Relaxed surfaces of Rb2NiTeO6 (P-3m1)

Miller indices refer to the conventional cell with roughly a = 6.0 Å, c = 5.0 Å. A slab's termination, or an adsorbate's site, needn't be the most stable one. Unless it was free, the lattice is the bulk crystal's, which may come from another functional.

A (11-21) slab (8 Ni, 48 O, 16 Rb and 8 Te atoms), relaxed in r2SCAN+U with the first 34 atoms held:
80
Lattice="7.9542 0 0 -1.7491 15.8119 0 0 0 26.3894" pbc="T T F"
O 5.766 3.895 11.243
O 4.891 11.801 11.243
Rb 2.652 -0.001 11.412
Rb 1.778 7.905 11.412
O 7.346 1.512 11.455
O 6.472 9.418 11.455
Ni 5.594 2.113 11.884
Ni 4.72 10.019 11.884
O 3.842 2.714 12.312
O 2.968 10.62 12.312
Rb 0.582 4.227 12.355
Rb -0.292 12.133 12.355
O 5.423 0.332 12.524
O 4.548 8.238 12.524
O 7.164 6.863 12.797
O 6.29 14.769 12.797
Te 7.211 0.665 13.195
Te 6.337 8.571 13.195
O 6.384 2.373 13.593
O 5.51 10.279 13.593
O 1.046 0.998 13.865
O 0.172 8.904 13.865
Rb 5.012 5.009 14.034
Rb 4.138 12.915 14.034
O 1.752 6.522 14.078
O 0.877 14.428 14.078
Ni 0 7.123 14.506
Ni -0.875 15.029 14.506
O 6.202 7.724 14.934
O 5.328 15.63 14.934
Rb 3.816 1.331 14.978
Rb 2.942 9.237 14.978
O -0.172 5.341 15.146
O -1.046 13.247 15.146
Te -0.05 14.742 7.644
O 1.727 14.618 8.282
O 2.233 6.618 8.355
O -0.325 13.141 8.628
O 0.844 0.13 8.722
O 0.893 6.822 8.713
Rb 7.536 2.622 8.94
O 4.098 4.498 8.883
O 3.357 12.395 8.896
Ni 1.536 12.829 8.916
Rb 6.412 10.77 8.976
Ni 2.329 5.035 9.251
O 0.565 5.57 9.298
O 1.337 11.152 9.77
O 2.158 3.281 9.919
Rb 4.376 14.889 9.898
Rb 5.372 6.901 10.062
O 4.813 1.865 10.181
O 3.928 9.773 10.204
Te 3.953 3.577 10.571
Te 3.053 11.532 10.582
O 3.174 5.276 11.102
O 2.335 13.155 11.222
O 1.51 11.893 15.168
O 2.42 3.96 15.287
Te 1.641 5.659 15.818
Te 0.792 13.516 15.807
O 0.781 7.371 16.208
O -0.083 15.275 16.185
Rb 0.222 2.335 16.327
O 3.436 5.956 16.471
Rb -0.531 10.159 16.491
O 2.508 13.896 16.619
O 5.029 3.666 17.092
Ni 3.265 4.201 17.138
Rb 6.012 6.614 17.449
Rb 5.388 14.278 17.413
O 1.496 4.738 17.507
Ni 2.309 12.219 17.474
O 0.488 12.653 17.494
O 4.701 2.414 17.677
O 4.75 9.106 17.668
O 4.17 11.907 17.762
O 3.361 2.618 18.035
O 2.118 10.43 18.108
Te 3.896 10.306 18.746

A (10-11) slab (6 Ni, 36 O, 12 Rb and 6 Te atoms), relaxed in r2SCAN+U with the first 24 atoms held:
60
Lattice="7.9542 0 0 3.2344 11.3089 0 0 0 26.8996" pbc="T T F"
O 4.024 0.327 11.617
O 3.063 2.631 11.617
O 9.619 5.981 11.617
O 8.657 8.286 11.617
Te 4.852 2.025 12.056
Te 2.492 7.679 12.056
O 6.641 1.419 12.496
O 5.679 3.723 12.496
O 4.281 7.073 12.496
O 3.319 9.377 12.496
Rb 1.457 0.608 13.327
Rb 7.051 6.262 13.327
O 8.221 3.431 13.789
O 5.861 9.085 13.789
Ni 6.469 2.7 13.889
Ni 4.109 8.354 13.889
O 4.717 1.969 13.99
O 2.357 7.623 13.99
Rb 3.527 4.792 14.452
Rb 9.121 10.446 14.452
O 7.259 1.677 15.283
O 6.297 3.981 15.283
O 4.899 7.331 15.283
O 3.937 9.635 15.283
O 7.784 1.244 8.115
O 5.424 6.898 8.115
Te 1.598 0.772 8.332
Te 7.193 6.426 8.332
O 2.47 2.402 8.836
O 8.064 8.056 8.836
O 3.508 0.084 8.872
O 9.102 5.739 8.872
Rb 3.76 4.946 9.526
Rb 9.354 10.601 9.526
O 5.014 2.092 10.141
O 2.654 7.746 10.141
Ni 3.266 1.334 10.195
Ni 8.86 6.989 10.195
O 1.522 0.571 10.26
O 7.116 6.225 10.26
Rb 8.279 3.415 10.757
Rb 5.919 9.07 10.757
Te 8.124 3.38 15.716
Te 5.764 9.035 15.716
O 1.952 2.727 16.005
O 7.546 8.381 16.005
O 8.898 5.099 16.159
O 6.538 10.753 16.159
Rb 4.573 1.97 16.809
Rb 2.213 7.624 16.809
Rb 0.69 0.286 17.528
Ni 1.799 4.091 17.546
Rb 6.285 5.941 17.528
Ni 7.393 9.746 17.546
O 8.018 3.264 17.651
O 5.658 8.918 17.651
O 3.543 4.612 17.834
O 9.138 10.267 17.834
O 3.021 3.748 18.819
O 8.616 9.402 18.819
